Relaxed surfaces of LiTiCoGe (F-43m)

Miller indices refer to the conventional cell with roughly a = 5.8 Å. A slab's termination, or an adsorbate's site, needn't be the most stable one. Unless it was free, the lattice is the bulk crystal's, which may come from another functional.

A (111) slab (5 Co, 5 Ge, 5 Li and 5 Ti atoms), relaxed in PBEsol with the first 8 atoms held:
20
Lattice="4.0714 0 0 -2.0357 3.5259 0 0 0 30.4904" pbc="T T F"
Co 0 0 12.336
Ti 0 2.351 13.167
Li 2.036 1.175 13.999
Ge 0 0 14.83
Co 0 2.351 15.661
Ti 2.036 1.175 16.492
Li 0 0 17.323
Ge 0 2.351 18.154
Li 0 0 7.12
Ge 0 2.351 8.348
Co 2.036 1.175 8.988
Ti 0 0 9.796
Li 0 2.351 10.742
Ge 2.036 1.175 11.506
Co 2.036 1.175 18.974
Ti 0 0 19.813
Li 0 2.351 20.615
Ge 2.036 1.175 21.572
Co 0 0 22.232
Ti 0 2.351 23.093

A (110) slab (7 Co, 7 Ge, 7 Li and 7 Ti atoms), relaxed in PBEsol:
28
Lattice="4.0714 0 0 0 5.7578 0 0 0 26.9142" pbc="T T F"
Li 0 5.212 6.08
Ge 2.036 4.268 7.355
Ti 2.036 1.389 7.454
Co 0 2.892 7.515
Ti 0 4.441 9.266
Co 2.036 0.097 9.385
Ge 0 1.472 9.401
Li 2.036 2.948 9.437
Li 0 0.033 11.408
Ti 2.036 1.496 11.433
Co 0 2.936 11.424
Ge 2.036 4.37 11.424
Co 2.036 0.059 13.457
Ge 0 1.497 13.457
Li 2.036 2.943 13.457
Ti 0 4.376 13.457
Li 0 0.033 15.507
Ti 2.036 1.496 15.481
Co 0 2.936 15.49
Ge 2.036 4.37 15.491
Co 2.036 0.097 17.529
Ge 0 1.472 17.513
Li 2.036 2.948 17.477
Ti 0 4.441 17.648
Co 0 2.892 19.4
Ti 2.036 1.389 19.46
Ge 2.036 4.268 19.56
Li 0 5.212 20.835

A (331) slab (8 Co, 8 Ge, 8 Li and 8 Ti atoms), relaxed in PBEsol with the first 12 atoms held:
32
Lattice="4.0714 0 0 2.0357 8.8734 0 0 0 24.9373" pbc="T T F"
Co 4.071 3.736 10.652
Ti 2.036 2.335 10.983
Li 4.071 0.934 11.313
Ge 4.071 8.406 11.643
Co 2.036 7.005 11.973
Ti 4.071 5.604 12.304
Li 2.036 4.203 12.634
Ge 4.071 2.802 12.964
Co 2.036 1.401 13.294
Ti 0 0 13.624
Li 4.071 7.472 13.955
Ge 2.036 6.071 14.285
Li 2.036 8.855 7.126
Li 2.036 2.528 7.666
Ge 4.072 7.26 7.849
Co 2.036 6.075 8.19
Ti 4.071 4.571 8.474
Ge 4.071 1.841 9.042
Co 2.036 0.41 9.304
Ti 2.036 7.93 9.632
Li 4.072 6.504 10.1
Ge 2.036 5.064 10.331
Co 4.071 4.725 14.596
Ti 2.036 3.38 15.035
Li 4.071 1.884 15.206
Ge 2.036 0.39 15.629
Co 2.036 7.94 15.885
Ti 4.071 6.445 16.223
Ge 4.071 3.664 16.947
Co 2.036 2.264 17.037
Ti 4.071 0.833 17.461
Li 2.036 4.945 17.899

A (100) slab (5 Co, 5 Ge, 5 Li and 5 Ti atoms), relaxed in PBEsol with the first 8 atoms held:
20
Lattice="4.0714 0 0 0 4.0714 0 0 0 27.6551" pbc="T T F"
Ti 2.036 0 11.668
Ge 0 2.036 11.668
Li 0 0 13.108
Co 2.036 2.036 13.108
Ge 2.036 0 14.547
Ti 0 2.036 14.547
Co 0 0 15.987
Li 2.036 2.036 15.987
Li 0 0 6.645
Co 2.036 2.036 7.549
Ge 2.036 0 8.753
Ti 0 2.036 8.772
Li 2.036 2.036 10.229
Co 0 0 10.266
Ti 2.036 0 17.409
Ge 0 2.036 17.429
Li 0 0 18.844
Co 2.036 2.036 18.863
Ge 2.036 0 20.332
Ti 0 2.036 20.349
